Relaxed surfaces of Mg16S3Se13 (P63/mmc)

Miller indices refer to the conventional cell with roughly a = 15.2 Å, c = 6.4 Å. A slab's termination, or an adsorbate's site, needn't be the most stable one. Unless it was free, the lattice is the bulk crystal's, which may come from another functional.

A (11-21) slab (96 Mg, 18 S and 78 Se atoms), relaxed in r2SCAN with the first 64 atoms held:
192
Lattice="16.5189 0 0 -4.5814 15.8709 0 0 0 27.8652" pbc="T T F"
Mg 13.109 0.79 12.045
Mg -2.876 12.814 12.045
Se 7.856 14.055 12.049
Mg 4.636 0.84 12.119
Se 7.076 2.138 12.101
Se 13.663 3.424 12.082
Mg -0.479 4.687 12.119
Mg 7.711 4.774 12.083
Se 1.839 6.055 12.116
Se 8.339 7.429 12.082
Mg 2.456 8.743 12.098
Mg 10.715 8.768 12.082
Se 13.072 10.109 12.064
Se 3.065 11.396 12.082
Mg 5.444 12.716 12.066
S -2.263 15.403 12.082
Mg 10.232 13.604 13.229
S 15.426 0.323 13.267
Mg 1.226 1.63 13.303
Mg 9.485 1.63 13.303
S 3.545 2.937 13.34
Se 10.098 4.274 13.304
Mg 12.486 5.594 13.311
Se -1.651 6.889 13.311
Se 4.812 8.212 13.33
Mg -1.065 9.565 13.303
Mg 7.195 9.565 13.303
Se 9.577 10.919 13.277
Se -0.478 12.242 13.296
Mg 1.904 13.537 13.296
Se 4.291 14.857 13.303
Mg 4.157 5.527 13.377
Se 11.895 1.122 14.506
Mg 14.335 2.42 14.488
S 0.133 3.728 14.525
Mg 8.945 6.414 14.541
Se 11.324 7.735 14.525
Se 1.318 9.022 14.543
Mg 3.674 10.363 14.525
Mg 11.934 10.388 14.509
Se 6.05 11.702 14.525
Se 12.551 13.076 14.491
Mg -1.65 14.444 14.488
Mg 6.678 14.357 14.524
Se 0.726 15.707 14.525
Mg 5.862 2.47 14.562
Se 6.533 5.076 14.558
Mg 0.747 6.317 14.562
S 1.839 0.67 15.709
Mg 2.452 3.26 15.746
Mg 10.711 3.26 15.746
Se 13.121 4.566 15.738
Mg 13.704 7.214 15.738
Se -2.209 9.873 15.745
Mg 0.161 11.195 15.746
Mg 8.421 11.195 15.746
Se 2.532 12.518 15.747
Se 9.06 13.86 15.72
Mg 11.458 15.234 15.672
Se 8.302 1.954 15.754
S 3.065 5.85 15.783
Mg 5.383 7.157 15.82
Se 7.781 8.531 15.772
Mg 3.138 15.177 15.754
Se 10.547 7.022 7.045
Se 0.834 8.041 7.027
Se 11.437 0.109 7.072
Se -0.648 2.886 7.128
Se 6.046 4.115 7.063
Se 5.33 10.958 7.062
Se -0.154 14.952 7.082
S 11.995 12.133 7.284
Mg 5.334 1.504 7.409
Mg 0.136 5.376 7.418
Mg 8.193 5.591 7.388
Mg 2.947 9.543 7.388
Mg 11.378 9.515 7.398
Mg 13.553 1.544 7.509
Mg 6.199 13.371 7.475
Mg -2.523 13.594 7.503
Se 7.684 0.936 8.315
Se 12.357 3.665 8.349
Se 13.684 8.921 8.322
Se 1.749 11.633 8.307
Mg 10.149 1.991 8.42
Se 2.419 4.859 8.418
Mg 12.688 6.312 8.408
Se 7.032 7.662 8.353
Mg -0.396 9.922 8.39
Mg 2.033 14.273 8.412
Mg 4.819 5.972 8.465
Mg 7.451 10.308 8.463
S 8.416 12.908 8.489
Mg 1.42 2.202 8.589
Mg 10.769 13.916 8.581
S -3.561 15.555 8.565
Se 4.015 1.864 9.647
Mg 6.6 3.154 9.583
Mg 14.816 3.175 9.632
Se 8.958 4.416 9.576
Se -1.198 5.824 9.594
Mg 1.325 7.089 9.563
Mg 9.464 7.214 9.559
Se 3.668 8.388 9.599
Se 10.023 9.857 9.574
Mg 4.2 11.198 9.566
Mg 12.534 11.165 9.603
Se -1.63 12.406 9.632
Se 4.774 13.797 9.606
Mg 7.404 15.066 9.579
S 14.257 0.451 9.661
Mg -1.198 15.144 9.66
Mg 8.201 0.014 10.822
Mg 11.285 3.913 10.813
Mg 5.981 7.877 10.85
Mg 14.194 7.946 10.825
Mg 0.708 11.872 10.832
Mg 8.949 11.961 10.814
Se 10.682 1.28 10.877
S 0.578 2.615 10.945
Mg 2.889 3.904 10.927
Se 5.354 5.227 10.918
Se 11.828 6.627 10.871
Se 0.108 9.214 10.87
Se 6.552 10.594 10.888
S 11.344 13.235 10.919
Se 1.231 14.577 10.891
Mg 11.938 15.828 10.898
Mg 4.134 0.249 16.945
Se 14.92 1.431 16.909
S 4.76 2.804 16.904
Se -0.441 6.736 16.931
Se 4.323 9.331 16.938
Se -0.956 13.354 16.924
Mg 12.529 0.098 16.981
Mg -0.96 4.092 16.954
Mg 7.146 4.108 17.031
Se 9.597 5.383 16.966
Mg 2.009 7.959 16.986
Mg 10.145 8.074 17.009
Se 10.771 10.722 16.953
Mg -3.302 12.011 17.001
Mg 4.87 12.051 17.012
Se 5.498 14.699 16.953
S 1.285 3.583 18.091
Mg 3.536 4.884 18.125
S 6 6.124 18.122
Mg 0.773 0.897 18.15
Mg 8.841 0.935 18.242
Se 11.409 2.197 18.231
Mg 12.029 4.794 18.247
Se 7.184 11.553 18.235
Se 12.114 14.125 18.209
Se 1.906 15.555 18.207
Se 12.49 7.582 18.263
Mg 6.645 8.611 18.261
Mg -1.678 8.872 18.269
Se 0.859 10.106 18.254
Mg 1.394 12.744 18.254
Mg 9.541 12.835 18.255
Mg 5.268 2.176 19.298
S 2.507 7.037 19.318
Se 3.157 0.452 19.431
Mg 14.063 1.748 19.387
Mg 8.853 5.651 19.446
Mg 0.167 6.087 19.373
Mg 3.484 9.6 19.385
Mg 11.294 9.993 19.421
Mg -1.813 13.678 19.37
Mg 6.034 13.952 19.402
Se 7.719 3.189 19.522
Se 14.504 4.358 19.465
Se 9.072 8.264 19.515
Se -2.802 11.071 19.5
Se 3.829 12.268 19.517
Se 8.462 15.056 19.491
Mg 4.743 6.53 20.222
Mg 2.002 2.592 20.254
Mg 10.077 2.564 20.437
Mg 13.307 6.405 20.439
Mg 7.86 10.34 20.399
Mg -0.471 10.554 20.439
Mg 2.653 14.386 20.412
Mg 10.798 14.525 20.405
S 4.035 4.008 20.49
S 5.569 8.871 20.567
Se -0.294 1.12 20.714
Se 10.978 4.989 20.806
Se -1.099 7.901 20.788
Se 10.024 11.845 20.769
Se 0.316 13.017 20.776
Se 4.791 15.843 20.772

A (11-20) slab (64 Mg, 12 S and 52 Se atoms), relaxed in r2SCAN with the first 48 atoms held:
128
Lattice="6.3643 0 0 0 26.4027 0 0 0 29.6212" pbc="T T F"
Mg 0 10.001 12.847
Mg 3.182 10.001 12.847
S 4.773 12.134 12.848
S 1.591 14.268 12.848
Mg 0 16.402 12.847
Mg 3.182 16.402 12.847
Se 1.591 1.091 12.946
Mg 0.01 3.293 12.918
Mg 3.172 3.293 12.918
Se 4.773 5.501 12.906
Se 1.591 7.741 12.893
Se 4.773 18.662 12.893
Se 1.591 20.902 12.906
Mg 3.192 23.11 12.918
Mg 6.354 23.11 12.918
Se 4.773 25.312 12.946
Mg 0 13.201 14.695
Mg 3.182 13.201 14.695
Se 1.591 4.37 14.839
Mg 0 6.601 14.811
Mg 3.182 6.601 14.811
Se 4.773 8.832 14.782
Se 1.591 11.031 14.758
Se 4.773 15.371 14.758
Se 1.591 17.571 14.782
Mg 0 19.802 14.811
Mg 3.182 19.802 14.811
Se 4.773 22.033 14.839
Mg 0 0 14.926
Mg 3.182 0 14.926
Se 4.773 2.17 14.863
Se 1.591 24.233 14.863
Se 4.773 5.46 16.728
Se 1.591 7.7 16.715
Mg 3.192 9.908 16.703
Mg 6.354 9.908 16.703
Se 4.773 12.111 16.675
Se 1.591 14.292 16.675
Mg 0.01 16.494 16.703
Mg 3.172 16.494 16.703
Se 4.773 18.703 16.715
Se 1.591 20.942 16.728
S 1.591 1.067 16.773
Mg 0 3.2 16.774
Mg 3.182 3.2 16.774
Mg 0 23.202 16.774
Mg 3.182 23.202 16.774
S 4.773 25.336 16.773
Se 1.591 17.769 6.994
Se 4.773 21.716 7.036
Se 4.773 15.102 7.065
Se 1.591 11.25 7.154
Mg 3.187 19.743 7.541
Mg 6.359 19.743 7.541
Mg 0.002 13.18 7.727
Mg 3.18 13.18 7.727
Se 1.591 1.356 8.882
Se 4.773 5.28 8.875
Mg 0.01 16.401 8.894
Mg 3.173 16.401 8.894
Se 4.773 25.205 8.898
Se 1.591 7.882 8.955
Se 1.591 21.018 9.134
S 4.773 12.001 9.239
S 1.591 14.371 9.24
Se 4.773 18.525 9.186
Mg 3.339 23.06 9.151
Mg 6.208 23.06 9.151
Mg 0.161 10.045 9.255
Mg 3.021 10.045 9.255
Mg 3.183 3.317 9.433
Mg 6.363 3.317 9.433
Mg 0.001 6.663 10.753
Mg 3.181 6.663 10.753
Mg 0.009 26.37 10.762
Mg 3.173 26.37 10.762
Se 4.773 8.874 10.9
Se 1.591 17.533 10.939
Se 1.591 24.194 10.894
S 4.773 15.313 10.982
Se 4.773 2.101 11.081
Se 1.591 4.518 11.077
S 1.591 11.168 11.073
Mg 3.2 13.265 11.134
Mg 6.346 13.265 11.134
Mg 0.013 19.726 11.09
Mg 3.169 19.726 11.09
Se 4.773 21.902 11.055
Mg 3.2 0.064 18.487
Mg 6.346 0.064 18.487
Mg 0.013 6.525 18.531
Mg 3.169 6.525 18.531
Se 4.773 15.303 18.54
Se 1.591 17.72 18.544
S 1.591 24.369 18.548
S 4.773 2.111 18.639
Se 4.773 8.7 18.566
Se 1.591 4.332 18.682
Se 1.591 10.993 18.728
Se 4.773 22.076 18.721
Mg 0.009 13.169 18.859
Mg 3.173 13.169 18.859
Mg 0.001 19.865 18.868
Mg 3.181 19.865 18.868
Mg 3.183 16.518 20.188
Mg 6.363 16.518 20.188
S 1.591 1.169 20.382
Se 4.773 5.323 20.435
Mg 0.161 23.247 20.366
Mg 3.021 23.247 20.366
S 4.773 25.202 20.382
Se 1.591 7.817 20.487
Mg 3.339 9.859 20.471
Mg 6.208 9.859 20.471
Mg 0.01 3.2 20.727
Mg 3.173 3.2 20.727
Se 4.773 12.003 20.723
Se 1.591 14.557 20.74
Se 4.773 18.481 20.746
Se 1.591 21.084 20.667
Mg 0.002 26.381 21.894
Mg 3.18 26.381 21.894
Mg 3.187 6.541 22.08
Mg 6.359 6.541 22.08
Se 1.591 24.451 22.468
Se 4.773 1.901 22.556
Se 1.591 4.568 22.627
Se 4.773 8.515 22.585

A (11-21) slab (96 Mg, 18 S and 78 Se atoms), relaxed in r2SCAN with the first 80 atoms held:
192
Lattice="16.5189 0 0 -4.5814 15.8709 0 0 0 29.0573" pbc="T T F"
Mg 1.973 2.623 12.045
Se 16.094 1.249 12.093
Mg 10.171 2.566 12.127
S 4.291 3.93 12.082
Se 10.754 5.214 12.127
Mg 4.904 6.52 12.119
Mg 13.164 6.52 12.119
Se -0.946 7.826 12.111
Mg -0.363 10.473 12.111
Se 10.233 11.791 12.145
Se 0.243 13.133 12.118
Mg 2.613 14.455 12.119
Mg 10.873 14.455 12.119
Se 4.984 15.778 12.12
S 5.517 9.11 12.156
Mg 7.835 10.417 12.193
Se 6.038 0.758 13.322
Se 12.551 2.045 13.34
Mg 14.93 3.365 13.324
Mg 6.609 3.463 13.303
Se 0.823 4.704 13.307
S 7.223 6.052 13.34
Mg 1.494 7.31 13.303
Se 2.049 9.944 13.34
Mg 12.615 11.294 13.341
Se -3.276 13.949 13.34
Mg -0.899 15.288 13.34
Mg 9.54 7.36 13.377
Se 11.98 8.658 13.359
Mg 4.425 11.207 13.377
Se 6.743 12.575 13.374
Mg 7.36 15.263 13.357
Se 2.544 1.568 14.535
Mg 3.199 4.253 14.488
S 3.812 6.843 14.525
Mg 0.161 0.215 14.562
Mg 8.421 0.215 14.562
Se 9.007 2.891 14.554
Mg 11.389 4.186 14.554
Se 13.777 5.506 14.561
Mg -2.129 8.15 14.562
Mg 6.13 8.15 14.562
S 8.449 9.457 14.598
Se -1.516 10.794 14.562
Mg 9.061 12.047 14.636
Mg 0.871 12.114 14.57
Se 3.253 13.409 14.57
Se 9.716 14.732 14.588
Se 5.517 3.725 15.749
Mg 7.835 5.093 15.746
Mg 2.72 8.94 15.746
Mg 4.9 1.037 15.767
Mg 13.16 1.012 15.783
Se 15.536 2.351 15.783
Mg -0.355 5.006 15.783
Se 10.212 6.356 15.783
Se 0.28 7.642 15.765
Mg 10.766 8.99 15.82
S 5.038 10.248 15.783
Se 11.438 11.596 15.817
Mg 5.651 12.837 15.82
Mg -2.67 12.934 15.799
Se -0.29 14.255 15.783
Se 6.222 15.542 15.801
Mg 4.425 5.883 16.93
Se 7.276 0.522 17.004
Mg 1.387 1.845 17.004
Mg 9.647 1.845 17.004
Se 12.017 3.167 17.005
Se 2.027 4.509 16.978
Mg 12.623 5.826 17.012
S 6.743 7.19 16.968
Se 13.206 8.474 17.012
Mg -0.903 9.78 17.004
Mg 7.356 9.78 17.004
Se 1.506 11.086 16.996
S 7.969 12.37 17.041
Mg 2.089 13.733 16.996
Se -3.834 15.051 17.031
Mg 10.287 13.677 17.078
Se 9.285 13.881 7.13
Se 7.723 8.716 7.185
S 1.864 0.941 7.315
S 3.355 5.866 7.389
Mg 8.629 11.154 7.449
Mg 11.396 15.431 7.45
Mg 2.752 3.255 7.62
Mg 5.344 7.328 7.576
Se 14.841 1.669 8.311
Se 10.982 10.667 8.336
Se -1.075 13.298 8.329
Se 5.504 14.523 8.329
Se 9.372 5.368 8.387
Se -0.356 6.609 8.36
Se 4.226 9.484 8.398
S 4.983 2.873 8.533
Mg 9.898 7.908 8.485
Mg 7.835 15.677 8.455
Mg -0.678 15.864 8.475
Mg 2.001 7.687 8.556
Mg -0.881 4.092 8.734
Mg 4.977 11.984 8.699
Mg -3.369 12.08 8.674
Mg 7.049 4.212 8.771
Se 11.263 2.135 9.523
Se 12.462 7.444 9.54
Se 1.901 15.426 9.518
Mg 8.942 0.595 9.649
Mg 0.754 1.169 9.612
Se 0.758 10.055 9.593
Mg 9.792 12.872 9.628
S 1.413 3.68 9.724
Mg 11.587 4.798 9.668
Mg 3.839 4.963 9.74
Mg -1.575 8.521 9.67
Mg 6.631 8.938 9.725
Se 7.332 11.551 9.71
Mg 1.101 12.712 9.669
Se 12.1 14.251 9.674
S 6.077 6.309 9.782
Mg 5.441 1.72 10.799
Mg 13.619 1.753 10.803
Mg 11.423 9.584 10.839
Se 3.063 0.489 10.917
Se 7.81 3.02 10.906
Se 14.236 4.39 10.865
Mg 0.307 5.803 10.856
Mg 8.406 5.757 10.926
Mg 3.108 9.594 10.878
Se -2.715 10.903 10.86
Se 3.69 12.295 10.889
Mg -2.044 13.673 10.858
Mg 6.133 13.717 10.855
Se 8.547 14.961 10.909
S 2.635 7.011 10.955
Se 8.985 8.384 10.955
Se 8.497 3.964 18.194
Se 14.947 5.298 18.218
Mg 0.84 6.526 18.25
Mg 8.957 6.664 18.205
Se 3.352 7.957 18.223
S 9.667 9.352 18.212
Mg 4.029 10.57 18.236
Se -2.06 11.853 18.214
Se 4.422 13.212 18.189
Mg 6.846 14.392 18.227
Se 3.727 1.404 18.268
Mg 14.463 2.644 18.329
Mg 6.102 2.743 18.321
Mg 11.961 10.692 18.317
Mg -1.539 14.498 18.27
Se 9.273 15.847 18.292
Mg 5.921 7.671 19.323
Mg 2.656 3.801 19.426
Se 11.391 6.052 19.441
S 6.291 10.206 19.376
Mg 8.599 11.739 19.365
S 10.966 12.747 19.438
Se 10.162 0.719 19.463
Mg 10.821 3.314 19.513
Se 5.091 4.912 19.525
Mg 13.704 7.381 19.494
Se -0.354 8.67 19.451
Mg 0.325 11.244 19.502
Se 0.875 13.931 19.474
Mg 3.158 15.304 19.527
Mg 11.814 15.421 19.453
Se 0.288 2.242 19.58
Mg 10.31 8.255 20.332
Mg 2.034 8.232 20.437
Mg 4.341 0.205 20.468
Mg 12.497 0.202 20.456
Mg 7.588 4.488 20.625
Mg -2.972 12.276 20.646
Mg 5.204 12.459 20.588
S 7.421 13.586 20.579
Mg -0.85 4.555 20.659
Se 8.025 7.063 20.716
Se 6.497 1.619 20.81
Se 13.254 2.725 20.807
Se 1.49 5.707 20.771
Se 12.469 9.637 20.81
Se 2.848 10.672 20.78
Se -2.552 14.839 20.79
Mg 8.843 1.155 21.716
Mg 12.141 4.873 21.698
Mg -1.685 9.06 21.712
Mg 1.689 12.758 21.715
Se 9.706 3.604 22.002
Se 14.239 6.398 21.997
Se -0.763 11.472 22.002
Se 3.778 14.294 21.989

A (10-10) slab (32 Mg, 6 S and 26 Se atoms), relaxed in r2SCAN with the first 24 atoms held:
64
Lattice="6.3643 0 0 0 15.2436 0 0 0 26.4615" pbc="T T F"
Mg 0 0 11.56
Mg 3.182 0 11.56
Mg 0 3.926 11.56
Mg 3.182 3.926 11.56
Mg 0 7.622 11.56
Mg 3.182 7.622 11.56
Mg 0 11.317 11.56
Mg 3.182 11.317 11.56
S 1.591 5.774 12.628
S 1.591 9.47 12.628
Se 1.591 1.946 12.651
Se 1.591 13.297 12.651
Se 4.773 3.863 13.73
S 4.773 7.622 13.695
Se 4.773 11.38 13.73
Se 4.773 0 13.759
Mg 0 5.774 14.761
Mg 3.182 5.774 14.761
Mg 0 9.47 14.761
Mg 3.182 9.47 14.761
Mg 0.01 1.918 14.853
Mg 3.172 1.918 14.853
Mg 0.01 13.325 14.853
Mg 3.172 13.325 14.853
Se 4.773 0 7.121
Se 4.773 3.859 7.208
Se 4.773 7.622 7.233
Se 4.773 11.385 7.208
Mg 3.349 1.915 8.304
Mg 6.197 1.915 8.304
Mg 3.349 13.329 8.304
Mg 6.197 13.329 8.304
Mg 3.338 5.77 8.443
Mg 6.208 5.77 8.443
Mg 3.338 9.474 8.443
Mg 6.208 9.474 8.443
Se 1.591 0 9.209
Se 1.591 3.876 9.275
S 1.591 7.622 9.342
Se 1.591 11.368 9.275
Se 4.773 1.942 10.562
S 4.773 5.773 10.602
S 4.773 9.471 10.602
Se 4.773 13.301 10.562
Se 1.591 3.85 15.829
Se 1.591 7.622 15.82
Se 1.591 11.394 15.829
Se 1.591 0 15.867
Se 4.773 1.917 17.185
Se 4.773 5.739 17.151
Se 4.773 9.505 17.151
Se 4.773 13.327 17.185
Mg 0.159 0 18.131
Mg 3.023 0 18.131
Mg 0.157 3.831 18.098
Mg 3.025 3.831 18.098
Mg 0.152 7.622 18.113
Mg 3.03 7.622 18.113
Mg 0.157 11.412 18.098
Mg 3.025 11.412 18.098
Se 1.591 1.919 19.282
Se 1.591 5.724 19.286
Se 1.591 9.52 19.286
Se 1.591 13.325 19.282

A (20-21) slab (96 Mg, 18 S and 78 Se atoms), relaxed in r2SCAN with the first 64 atoms held:
192
Lattice="15.2436 0 0 7.6218 18.3384 0 0 0 26.6023" pbc="T T F"
S 13.395 4.754 11.742
S 17.092 4.754 11.742
Se 5.675 4.737 11.758
Se 9.568 4.737 11.758
Se 9.528 13.9 11.764
Se 13.35 13.87 11.792
Se 17.137 13.87 11.792
Se 20.959 13.9 11.764
Mg 1.848 2.114 12.077
Mg 5.703 2.054 12.148
Mg 9.54 2.054 12.148
Mg 13.396 2.114 12.077
Mg 3.696 6.626 12.146
Mg 7.622 6.626 12.146
Mg 11.548 6.626 12.146
Mg 15.244 6.626 12.146
Mg 5.703 11.198 12.144
Mg 9.54 11.198 12.144
Mg 7.622 15.813 12.143
Mg 11.433 15.795 12.146
Mg 15.244 15.778 12.149
Mg 19.055 15.795 12.146
Mg 13.396 11.139 12.216
Mg 17.091 11.139 12.216
Se 5.675 8.516 12.535
Se 9.568 8.516 12.535
Se 9.515 17.721 12.5
Se 13.337 17.691 12.529
Se 17.15 17.691 12.529
Se 20.972 17.721 12.5
S 13.395 8.499 12.551
S 17.092 8.499 12.551
Se 3.782 2.376 14.034
Se 11.461 2.376 14.034
Se 15.244 2.398 14.013
Se 7.622 2.354 14.055
Se 7.622 11.522 14.056
Se 11.485 11.502 14.076
S 15.244 11.476 14.101
Se 19.002 11.502 14.076
Mg 5.703 4.249 14.425
Mg 9.54 4.249 14.425
Mg 1.848 4.322 14.368
Mg 13.396 4.322 14.368
Mg 3.696 8.835 14.437
Mg 7.622 8.835 14.437
Mg 11.548 8.835 14.437
Mg 15.244 8.835 14.437
Mg 5.703 13.421 14.45
Mg 9.54 13.421 14.45
Mg 7.622 18.008 14.419
Mg 11.433 18.004 14.437
Mg 19.055 18.004 14.437
Mg 13.396 13.348 14.506
Mg 17.091 13.348 14.506
Mg 15.244 18.001 14.455
Se 7.622 6.148 14.818
Se 3.759 6.168 14.798
Se 11.485 6.168 14.798
S 15.244 6.194 14.773
Se 7.622 15.316 14.819
Se 11.461 15.294 14.84
Se 19.026 15.294 14.84
Se 15.244 15.272 14.861
Se 5.68 0.226 7.099
Se 9.564 0.226 7.099
Se 5.705 9.408 7.13
Se 9.539 9.408 7.13
Se 13.372 9.296 7.192
Se 17.116 9.296 7.192
S 1.848 0.33 7.316
S 13.396 0.33 7.316
Mg 3.74 1.918 7.613
Mg 7.622 1.945 7.552
Mg 11.503 1.918 7.613
Mg 7.622 11.149 7.581
Mg 11.493 11.061 7.619
Mg 15.244 11.056 7.615
Mg 18.994 11.061 7.619
Mg 15.244 1.992 7.744
Se 5.661 4.142 7.738
Se 9.582 4.142 7.738
Mg 5.685 6.787 7.774
Mg 9.559 6.787 7.774
Se 13.345 13.267 7.763
Se 17.142 13.267 7.763
Se 5.714 13.378 7.758
Se 9.53 13.378 7.758
Mg 13.333 15.928 7.773
Mg 17.154 15.928 7.773
Mg 9.53 16.071 7.782
Mg 20.958 16.071 7.782
Mg 13.435 6.675 7.924
Mg 17.052 6.675 7.924
S 1.826 4.162 7.969
S 13.418 4.162 7.969
Se 3.782 7.095 9.518
Se 7.622 7.101 9.465
Se 11.461 7.095 9.518
Se 7.622 16.334 9.483
Se 11.438 16.298 9.478
Se 15.244 16.268 9.467
Se 19.05 16.298 9.478
S 15.244 7.082 9.582
Mg 7.622 4.392 9.726
Mg 11.43 13.547 9.747
Mg 19.057 13.547 9.747
Mg 7.622 13.586 9.716
Mg 1.843 0.002 9.812
Mg 13.401 0.002 9.812
Mg 3.711 4.394 9.758
Mg 11.532 4.394 9.758
Mg 15.244 4.396 9.845
Mg 5.711 9.106 9.796
Mg 9.532 9.106 9.796
Mg 15.244 13.531 9.776
Mg 13.33 18.269 9.769
Mg 17.157 18.269 9.769
Mg 13.384 9.019 9.871
Mg 17.103 9.019 9.871
Se 7.622 1.761 10.224
Se 7.622 10.939 10.244
Se 3.789 1.781 10.257
Se 11.455 1.781 10.257
S 15.244 1.802 10.286
Se 11.466 10.903 10.281
Se 15.244 10.883 10.304
Se 19.022 10.903 10.281
Se 5.68 9.12 16.328
Se 9.563 9.12 16.328
S 13.383 9.13 16.269
S 17.105 9.13 16.269
Se 9.52 18.296 16.33
Se 13.336 18.264 16.335
Se 17.152 18.264 16.335
Se 20.967 18.296 16.33
Mg 13.382 6.567 16.731
Mg 17.105 6.567 16.731
Mg 15.244 10.933 16.667
Mg 7.622 1.747 16.806
Mg 3.805 1.792 16.779
Mg 11.438 1.792 16.779
Mg 15.244 1.808 16.796
Mg 7.622 10.929 16.81
Mg 11.542 10.924 16.768
Mg 18.945 10.924 16.768
Mg 9.549 15.654 16.842
Mg 20.938 15.654 16.842
Mg 5.724 6.495 16.857
Mg 9.52 6.495 16.857
Mg 13.396 15.581 16.876
Mg 17.091 15.581 16.876
S 13.347 12.888 17.044
S 17.14 12.888 17.044
Se 1.887 3.81 17.054
Se 5.717 3.761 17.099
Se 9.527 3.761 17.099
Se 13.357 3.81 17.054
Se 5.698 12.934 17.112
Se 9.546 12.934 17.112
Mg 15.244 13.215 18.603
Se 15.244 6.817 18.743
Mg 11.535 13.244 18.724
Mg 18.952 13.244 18.724
S 15.244 15.717 18.653
Mg 3.785 4.128 18.771
Mg 7.622 4.065 18.817
Mg 11.459 4.128 18.771
Mg 15.244 4.143 18.766
Se 7.622 6.712 18.842
Se 3.781 6.766 18.772
Se 11.463 6.766 18.772
Mg 7.622 13.259 18.814
Se 7.622 15.926 18.84
Se 11.49 15.883 18.842
Se 18.997 15.883 18.842
Mg 13.434 8.999 18.854
Mg 17.053 8.999 18.854
Mg 5.672 8.939 18.988
Mg 9.571 8.939 18.988
Mg 9.501 18.129 18.998
Mg 13.292 18.073 18.978
Mg 17.196 18.073 18.978
Mg 20.986 18.129 18.998
S 15.244 10.677 19.155
Se 3.797 1.5 19.446
Se 11.446 1.5 19.446
Se 11.513 10.655 19.423
Se 18.974 10.655 19.423
Se 7.622 1.393 19.466
Se 15.244 1.536 19.466
Se 7.622 10.63 19.472
